Relaxed crystal structures

TlP5 (Pmc21), relaxed in r2SCAN:
{"group": "Pmc2_1", "cell": {"a": 6.504, "b": 7.114, "c": 12.329}, "sites": [["Tl", "2a", 0, 0.0249, 0], ["Tl", "2b", 0.5, 0.222, 0.3415], ["P", "2a", 0, 0.3493, 0.8311], ["P", "2a", 0, 0.3518, 0.2988], ["P", "2a", 0, 0.3877, 0.1263], ["P", "2b", 0.5, 0.1815, 0.9815], ["P", "2b", 0.5, 0.3528, 0.8338], ["P", "2b", 0.5, 0.3852, 0.1124], ["P", "4c", 0.2498, 0.2257, 0.7329], ["P", "4c", 0.2466, 0.411, 0.5832]]}

Ga2Te5 (I4/m), relaxed in r2SCAN:
{"group": "I4/m", "cell": {"a": 8.159, "c": 6.928}, "sites": [["Ga", "4d", 0, 0.5, 0.25], ["Te", "2a", 0, 0, 0], ["Te", "8h", 0.1763, 0.3283, 0]]}
